Relaxed structures: amorphous Sn59Zn25In9Ga7 oxide

A learned potential made each cell by melting and quenching, and DFT then relaxed it at 0 K.

A cell of the glass, with its volume free (Ga3In3O62Sn22Zn9), relaxed in r2SCAN+rVV10:
99
Lattice="10.6417 0 0 0 10.6417 0 0 0 10.6417" pbc="T T T"
Zn 4.642 2.347 0.015
Sn 0.009 8.985 0.023
O 8.845 7.645 0.187
Sn 2.614 0.413 0.502
Sn 10.511 6.043 0.516
O 3.418 7.266 0.507
O 6.251 8.156 0.48
Zn 0.966 3.137 0.562
O 7.018 0.061 0.754
Zn 6.862 3.696 1.104
O 1.708 5.036 1.146
O 7.347 5.559 1.088
O 4.222 9.838 1.147
O 3.066 2.235 1.274
O 8.328 2.282 1.418
O 9.564 10.054 1.502
O 4.549 4.604 1.554
Sn 7.8 8.934 1.578
O 0.441 7.729 1.685
O 5.623 2.22 2.05
Sn 4.295 7.943 2.081
O 0.221 2.469 2.218
O 1.568 10.533 2.173
O 10.013 5.2 2.266
Sn 7.135 1.154 2.658
Sn 4.015 3.143 2.848
Ga 9.326 3.419 2.794
Sn 10.479 0.65 2.927
O 8.491 7.604 2.895
Sn 7.302 5.963 3.148
Sn 1.271 5.458 3.237
O 5.73 7.145 3.192
O 6.846 9.838 3.17
O 7.625 4.015 3.268
O 2.847 6.871 3.278
Ga 10.241 8.027 3.362
O 4.157 9.131 3.838
Zn 2.724 10.557 3.764
O 8.801 1.628 3.899
O 2.42 3.936 3.904
O 3.649 1.52 4.061
O 9.99 9.7 4.112
O 10.588 4.09 4.441
O 0.327 6.768 4.469
O 5.028 3.723 4.59
O 6.43 1.04 4.79
O 0.789 1.183 4.769
O 1.799 9.289 4.927
Sn 5.784 9.515 5.027
O 7.777 6.09 5.082
Sn 3 7.726 5.118
Sn 1.286 2.987 5.469
Zn 9.495 5.39 5.475
Sn 4.751 1.872 5.709
Ga 3.99 4.704 5.748
Sn 7.973 1.872 5.919
O 2.606 5.869 5.856
Sn 0.242 10.105 5.94
O 4.895 7.766 6.016
O 7.364 8.979 6.03
O 4.452 10.603 6.308
O 8.744 3.574 6.391
Zn 6.905 6.992 6.446
O 3.192 3.025 6.49
O 9.104 0.39 6.645
O 6.222 2.436 6.98
O 5.196 5.377 7.008
O 10.151 8.571 7.02
O 2.563 8.122 7.184
O 10.103 5.666 7.285
O 1.368 0.381 7.351
O 0.733 3.207 7.388
In 0.93 6.942 7.737
Sn 8.35 9.392 7.811
Sn 4.229 6.963 7.99
In 3.085 10.07 7.99
Sn 9.537 3.998 8.257
O 7.378 7.628 8.271
Zn 2.304 3.045 8.493
In 5.954 3.982 8.45
Zn 0.074 0.994 8.746
O 2.675 5.948 8.778
O 4.561 8.762 8.772
O 6.941 10.506 8.775
O 9.165 2.144 8.863
O 7.807 4.94 8.901
O 9.603 10.047 9.33
O 3.833 3.683 9.441
O 5.316 5.97 9.537
O 4.091 0.646 9.606
O 0.455 7.269 9.71
O 1.474 1.782 9.916
Zn 7.881 1.374 10.044
Sn 7.222 6.585 9.995
O 1.746 9.702 9.982
O 6.402 2.749 10.057
O 10.452 4.389 10.051
Sn 5.553 9.874 10.119
Sn 3.502 5.373 10.636

A cell of the glass, with its volume free (Ga2In4O63Sn22Zn10), relaxed in r2SCAN+rVV10:
101
Lattice="10.7617 0 0 0 10.7617 0 0 0 10.7617" pbc="T T T"
O 10.68 9.719 0.035
In 2.909 5.258 0.122
O 4.723 4.143 0.323
O 0.971 6.267 0.384
O 7.451 7.173 0.355
Sn 6.219 5.551 0.513
O 4.357 6.84 0.498
Ga 8.795 3.273 0.945
Sn 0.97 8.195 1.012
Zn 1.159 3.219 1.276
O 3.543 10.079 1.253
O 5.852 1.172 1.351
O 1.15 1.271 1.447
O 8.014 10.046 1.457
Sn 4.419 2.648 1.596
O 7.287 4.147 1.577
In 9.951 0.042 1.777
O 10.247 3.83 1.949
O 2.789 4.119 2.071
O 9.967 7.89 2.057
Sn 7.777 8.131 2.134
O 5.814 8.591 2.335
O 8.808 1.807 2.377
O 2.227 7.377 2.371
O 5.668 5.889 2.476
O 1.061 9.757 2.52
Sn 4.237 7.291 2.609
Zn 4.822 10.304 2.716
Zn 7.032 1.513 2.924
O 8.243 6.255 3.06
O 3.645 1.464 3.159
O 5.606 3.168 3.326
Sn 1.733 0.83 3.396
Sn 6.91 4.815 3.599
Sn 10.041 2.899 3.712
O 1.322 2.776 3.836
Sn 10.016 6.883 3.832
O 10.44 0.701 3.904
O 0.329 5.201 3.937
Zn 1.966 8.68 3.984
O 5.831 0.499 4.102
Sn 2.336 4.607 4.104
O 3.911 8.77 4.076
O 3.674 6.131 4.211
O 8.447 8.56 4.202
O 8.151 3.459 4.411
Ga 4.789 2.218 4.768
O 0.4 8.174 4.98
O 1.995 10.566 5.08
O 3.611 3.517 5.339
O 6.592 5.916 5.406
In 9.995 10.04 5.375
O 10.212 2.891 5.734
O 8.233 0.456 5.835
O 9.393 6.34 5.757
In 4.316 7.536 5.757
Sn 6.238 0.062 6.002
O 1.788 5.282 6.015
Sn 7.759 7.63 5.992
O 6.275 2.13 6.064
Zn 10.614 4.814 6.058
O 6.075 8.845 6.099
Sn 8.337 2.427 6.315
O 4.325 0.645 6.608
Zn 10.641 7.574 6.858
O 9.112 8.869 6.891
Sn 2.562 10.38 6.974
O 4.516 6.041 7.135
O 2.902 8.428 7.059
Sn 3.122 4.497 7.239
O 0.549 10.162 7.306
O 7.836 3.932 7.458
Sn 6.293 5.215 7.53
O 2.377 2.585 7.786
O 7.24 6.999 7.846
O 4.788 3.627 7.949
O 10.713 4.42 7.929
O 9.568 1.623 7.997
Sn 0.514 2.647 8.576
Zn 2.162 7.534 8.639
Sn 4.27 1.828 8.666
O 0.148 7.231 8.679
O 3.203 0.079 8.849
O 2.532 5.63 8.864
Sn 10.038 10.47 8.851
O 6.184 1.476 9.064
Zn 7.619 3.159 9.278
O 8.227 9.951 9.311
Zn 7.259 8.186 9.379
O 6.595 4.903 9.471
O 0.722 0.967 9.604
Sn 10.687 5.458 9.646
O 5.855 9.449 9.986
O 1.141 3.778 10.195
O 9.144 4.362 10.19
O 2.285 8.738 10.229
Sn 6.958 0.284 10.573
O 8.351 1.813 10.558
O 3.449 1.896 10.649
Sn 2.251 0.182 10.73
Zn 4.285 8.762 10.71

A cell of the glass, with its volume free (Ga3In3O62Sn22Zn9), relaxed in r2SCAN+rVV10:
99
Lattice="10.7232 0 0 0 10.7232 0 0 0 10.7232" pbc="T T T"
Sn 8.802 0.544 0.28
O 0.482 4.807 0.392
O 4.687 8.682 0.379
O 3.435 4.743 0.533
Zn 5.821 6.93 0.498
O 7.601 9.538 0.502
Sn 6.795 3.362 0.605
O 10.127 2.019 0.84
O 1.959 9.807 0.759
Sn 1.228 1.008 0.983
O 9.919 7.095 1.091
O 7.179 1.345 1.231
Sn 5.812 10.426 1.184
Sn 3.752 2.898 1.292
Ga 10.088 3.791 1.427
Sn 2.981 8.231 1.438
O 8.299 4.214 1.574
Zn 1.918 5.23 1.576
Sn 8.648 8.398 1.719
O 9.862 10.252 1.711
O 4.226 0.845 1.964
O 7.104 7.093 1.984
O 1.815 2.754 2.08
O 5.493 3.466 2.226
O 4.358 6.813 2.316
O 1.663 7.065 2.555
O 1.393 0.342 2.924
O 6.164 9.527 2.912
O 10.441 4.194 3.205
O 3.416 8.961 3.34
O 2.592 4.696 3.44
Zn 8.587 4.962 3.459
Sn 5.858 7.58 3.54
O 9.173 8.662 3.629
Sn 3.35 0.206 3.721
Zn 6.001 2.584 3.824
Sn 10.286 10.626 3.817
Zn 0.336 7.68 3.85
Sn 3.025 6.495 4.01
Sn 1.335 3.251 4.08
O 8.491 0.699 4.27
O 2.957 2.093 4.504
O 7.699 3.428 4.5
O 7.272 6.056 4.498
O 5.298 0.932 4.638
O 0.016 1.819 4.655
O 9.872 6.455 4.763
O 0.728 9.347 4.842
O 4.696 6.572 4.987
O 6.545 8.437 5.223
O 5.113 3.585 5.412
Sn 8.395 7.707 5.427
In 6.914 10.47 5.419
Sn 8.99 2.244 5.625
Ga 6.649 4.608 5.634
O 1.88 7.12 5.556
O 3.319 10.523 5.736
O 1.182 4.205 5.953
Sn 4.175 1.914 6.142
O 8.813 9.5 6.217
Sn 2.215 8.991 6.277
In 10.408 5.641 6.54
O 7.344 1.571 6.573
O 8.953 4.067 6.709
Zn 4.437 6.316 6.931
O 6.233 5.44 7.239
O 9.949 1.587 7.317
O 8.717 6.911 7.271
O 2.468 2.048 7.41
O 3.713 8.039 7.47
O 6.089 10.062 7.452
O 0.971 9.907 7.595
Sn 1.913 4.024 7.847
O 5.045 1.901 7.92
O 3.67 4.84 7.983
Zn 9.49 9.479 7.966
Ga 0.85 1.188 8.094
O 0.825 5.74 8.273
Sn 6.814 1.005 8.419
In 9.403 3.309 8.638
Sn 7.412 6.134 8.652
Sn 4.937 9.095 8.782
O 0.675 2.978 8.987
O 3.206 10.107 8.975
O 8.511 0.072 9.085
Zn 3.879 1.248 9.327
O 6.245 7.626 9.269
O 10.396 8.304 9.277
O 9.05 5.319 9.455
O 7.745 2.547 9.607
Zn 4.525 4.557 9.645
Sn 1.454 9.267 9.581
O 0.457 0.353 9.824
O 5.607 0.106 9.909
Sn 0.013 6.458 10.08
O 6.326 5.208 10.26
O 5.089 2.783 10.417
O 1.976 7.421 10.441
O 2.657 1.863 10.615

A cell of the glass, with its volume free (Ga3In3O62Sn22Zn9), relaxed in r2SCAN+rVV10:
99
Lattice="10.7278 0 0 0 10.7278 0 0 0 10.7278" pbc="T T T"
O 7.045 2.772 0
O 1.156 4.237 0.023
O 10.198 6.76 0.075
O 4.203 1.173 0.155
Sn 8.205 6.555 0.242
O 9.504 2.467 0.601
Sn 10.11 0.52 0.876
O 3.568 3.609 0.865
O 3.458 6.338 0.859
Zn 0.781 7.994 0.891
Zn 7.272 9.629 1.038
O 2.777 9.345 1.062
O 5.405 9.117 1.266
O 1.193 1.238 1.512
Sn 7.871 3.091 1.819
In 2.067 4.905 1.793
O 7.974 7.876 1.812
O 8.199 0.391 1.874
Zn 4.395 2.096 1.921
O 8.06 5.114 1.94
O 0.139 9.581 1.995
Sn 4.239 7.761 2.094
O 1.21 6.746 2.358
O 6.009 2.841 2.617
Sn 1.985 10.384 2.671
O 5.468 6.389 2.809
O 3.195 1.209 3.16
Zn 9.473 8.796 3.177
O 8.664 2.373 3.445
O 0.772 4.21 3.352
Sn 7.403 6.492 3.353
O 3.247 8.824 3.461
Ga 7.754 0.675 3.732
O 3.498 4.085 3.664
Ga 0.173 6.013 3.762
O 9.338 6.988 3.872
O 6.355 10.182 3.87
Sn 2.238 2.646 4.343
O 0.609 1.538 4.369
O 9.099 10.232 4.446
Zn 10.04 3.057 4.539
In 5.426 3.325 4.617
O 1.168 9.678 4.609
O 6.904 5.037 4.93
O 6.808 7.65 4.947
O 6.737 1.763 5.128
Zn 2.865 5.279 5.132
O 1.323 6.672 5.141
O 3.892 6.91 5.226
Sn 2.586 8.428 5.34
O 9.755 4.757 5.368
O 3.77 2.143 5.603
Sn 5.999 9.413 5.631
Sn 10.566 0.099 5.662
O 4.004 10.004 5.851
O 1.642 3.846 5.985
Sn 5.62 6.38 6.052
O 9.526 1.701 6.302
O 4.582 4.571 6.278
Zn 0.538 5.598 6.565
Sn 8.342 5.074 6.727
O 1.454 0.645 6.95
Sn 7.574 1.518 6.857
O 7.412 10.17 6.926
Sn 3.596 0.842 7.089
O 5.404 8.127 7.106
Zn 0.942 2.61 7.345
O 2.06 8.477 7.278
O 6.799 5.934 7.579
O 10.09 9.789 7.568
O 5.506 1.38 7.678
O 7.773 3.377 7.655
O 9.755 6.045 7.743
Ga 3.947 3.994 7.908
O 2.794 2.576 8.328
O 1.549 5.74 8.298
O 10.503 3.399 8.603
Sn 1.143 10.001 8.568
Sn 8.334 9.736 8.739
O 8.09 1.124 8.823
O 4.028 5.674 8.808
Sn 2.727 7.268 8.772
O 3.165 10.545 8.818
Zn 6.026 7.364 8.86
O 5.151 3.53 9.277
O 7.778 7.949 9.417
Sn 8.768 2.924 9.474
Sn 10.696 5.306 9.476
O 4.316 8.102 9.591
Sn 5.802 1.644 9.657
O 0.581 0.791 9.77
O 1.347 8.377 9.755
O 6.233 10.398 9.89
O 8.732 4.85 9.967
In 2.012 2.292 10.442
Sn 4.262 9.868 10.48
O 9.177 9.852 10.523
O 6.253 6.192 10.606
Sn 4.725 4.998 10.652

A cell of the glass, with its volume free (Ga2In4O63Sn22Zn10), relaxed in r2SCAN+rVV10:
101
Lattice="10.7454 0 0 0 10.7454 0 0 0 10.7454" pbc="T T T"
O 3.206 0.489 0.119
O 5.741 2.701 0.144
O 9.418 5.002 0.181
O 6.05 6.535 0.168
O 7.122 8.941 0.331
O 9.861 9.887 0.311
O 4.433 8.404 0.567
O 8.143 1.016 0.755
O 10.569 2.186 0.932
Zn 3.621 6.367 0.856
Sn 2.73 9.44 1.157
Ga 1.323 3.096 1.441
Zn 9.542 8.31 1.542
O 7.784 3.526 1.596
O 3.192 3.033 1.682
O 0.914 4.92 1.696
O 1.931 7.433 1.692
Sn 10.081 0.477 1.79
Sn 6.577 1.954 1.843
O 5.274 0.511 1.907
Sn 6.162 7.752 1.858
Sn 8.906 5.068 2.127
O 1.201 10.409 2.173
O 7.36 6.233 2.645
O 4.647 6.475 2.584
O 9.973 6.766 2.601
O 9.228 9.739 2.965
O 3.571 9.306 3.069
O 9.424 1.567 3.343
O 5.447 3.249 3.255
Sn 1.1 6.458 3.319
O 1.342 2.695 3.382
Zn 5.846 5.186 3.434
O 6.337 8.894 3.424
Sn 3.396 2.915 3.656
Sn 5.161 10.494 3.769
O 9.509 4.224 3.871
O 6.864 1.063 3.964
Zn 3.808 7.477 4.05
O 3.517 0.985 4.142
O 2.468 5.2 4.092
In 1.924 10.282 4.171
Sn 8.618 0.121 4.543
O 1.864 8.07 4.563
Sn 10.568 2.564 4.703
Zn 6.48 2.847 4.936
O 0.449 0.607 5.147
O 6.725 4.843 5.195
O 0.117 6.222 5.169
In 8.865 5.602 5.297
O 3.729 3.512 5.516
O 4.731 7.093 5.675
O 4.846 10.086 5.772
O 8.975 1.834 5.86
Ga 2.205 4.607 5.913
O 10.26 9.04 5.948
O 7.711 7.186 6.032
O 7.735 10.082 6.11
O 0.731 3.454 6.252
Sn 0.921 7.635 6.403
O 6.33 2.203 6.733
Sn 6.095 6.107 6.745
Zn 3.998 8.555 6.786
O 2.284 6.222 6.935
O 8.833 4.403 7.009
Zn 0.281 10.65 6.991
Sn 8.663 8.588 7.131
Zn 4.438 2.876 7.224
O 2.112 9.167 7.184
In 6.048 0.1 7.297
Sn 8.206 2.512 7.635
O 2.649 3.859 7.825
O 5.172 4.649 7.836
O 9.999 7.116 7.755
O 1.468 0.988 8.06
O 4.695 7.129 8.282
Sn 0.943 2.947 8.418
O 9.662 9.888 8.443
O 7.173 9.039 8.495
Sn 3.376 5.566 8.59
O 7.24 6.275 8.56
O 4.674 9.697 8.557
O 7.383 0.945 8.72
O 4.128 1.612 8.661
Sn 9.08 5.475 8.726
O 9.869 2.215 8.767
Sn 2.915 10.639 8.902
O 0.269 4.881 8.964
O 7.869 3.74 9.288
Zn 0.16 8.906 9.595
Sn 5.732 8.171 9.658
In 6.168 4.645 9.995
O 2.347 6.523 9.998
O 1.951 9.235 10.015
Sn 8.191 10.351 9.959
O 1.853 3.011 10.259
O 4.089 4.658 10.313
O 10.117 7.412 10.512
Sn 3.801 2.446 10.561
Zn 8.993 2.831 10.684
Sn 0.616 5.913 10.738

A cell of the glass, with its volume free (Ga3In3O62Sn22Zn9), relaxed in r2SCAN+rVV10:
99
Lattice="10.7424 0 0 0 10.7424 0 0 0 10.7424" pbc="T T T"
O 7.514 7.457 0.032
O 8.596 10.171 0.141
O 0.097 4.216 0.343
Sn 3.743 7.169 0.448
O 5.76 2.387 0.549
O 3.059 3.59 0.46
Sn 6.913 9.219 0.619
O 8.049 4.777 0.661
O 2.61 0.867 0.777
Sn 1.345 2.514 0.838
O 5.067 5.528 0.902
O 10.736 8.086 0.855
Sn 10.289 10.026 1.333
In 4.526 0.586 1.366
Zn 7.745 2.756 1.369
O 5.273 8.261 1.368
O 10.58 1.277 1.525
Ga 9.685 5.266 1.579
Sn 4.612 3.77 1.785
O 6.387 10.693 1.871
O 3.094 7.255 2.379
Zn 1.203 7.785 2.407
O 0.426 5.981 2.597
O 8.729 9.479 2.673
O 1.126 9.727 2.653
O 8.381 1.554 2.844
O 4.275 2.086 2.848
O 1.204 2.992 2.775
O 6.381 3.63 2.788
O 9.168 4.025 2.934
O 8.45 6.534 2.868
O 3.903 10.098 3.129
Sn 4.694 8.252 3.265
O 3.491 4.626 3.366
Sn 7.327 0.09 3.607
Sn 10.114 2.297 3.585
Sn 7.382 5.039 3.624
Sn 1.506 4.764 3.71
O 5.756 6.29 3.869
O 6.54 8.954 4.039
Sn 2.216 0.014 4.056
Sn 8.572 8.058 4.126
O 0.312 0.778 4.546
Ga 4.657 2.174 4.686
O 10.419 8.341 4.769
O 6.272 1.174 5.037
O 0.335 3.741 4.956
Sn 4.174 5.704 5.011
O 4.109 7.854 5.131
O 3.148 1.314 5.211
O 2.165 5.916 5.238
O 8.469 10.401 5.337
O 8.978 2.473 5.382
O 5.016 3.824 5.61
O 7.754 4.834 5.598
O 1.719 9.568 5.649
O 7.791 7.511 5.887
Zn 6.009 8.216 5.93
Sn 10.473 10.101 5.896
Zn 0.986 7.287 6.075
Sn 9.648 4.18 6.249
O 10.143 6.102 6.416
Sn 7.794 1.281 6.47
O 4.964 6.106 6.866
Zn 3.148 9.031 6.877
Sn 6.326 4.645 7.115
O 5.118 9.227 7.255
O 9.644 0.822 7.471
O 7.389 2.989 7.533
O 10.212 8.843 7.47
Sn 8.919 7.18 7.613
O 2.039 7.617 7.808
O 3.137 10.628 8.002
O 6.926 0.526 8.143
O 10.22 3.876 8.125
Zn 3.438 6.275 8.193
Ga 4.97 0.051 8.331
O 2.491 4.556 8.327
O 7.559 5.81 8.316
O 7.751 8.6 8.39
O 4.718 1.873 8.728
Zn 5.92 8.334 8.793
In 9.018 10.137 8.87
Zn 9.932 2.227 9.114
O 5.707 4.245 9.141
O 10.375 6.619 9.122
Zn 3.658 3.38 9.309
Sn 0.788 4.913 9.317
Sn 6.567 2.306 9.385
O 4.881 6.906 9.491
O 1.073 2.111 9.615
In 2.113 0.19 9.651
Sn 1.002 8.011 9.756
O 0.266 9.984 9.852
O 5.514 10.058 10.074
O 8.352 2.164 10.204
Sn 6.659 5.745 10.299
O 2.031 6.297 10.365
O 2.736 8.826 10.451
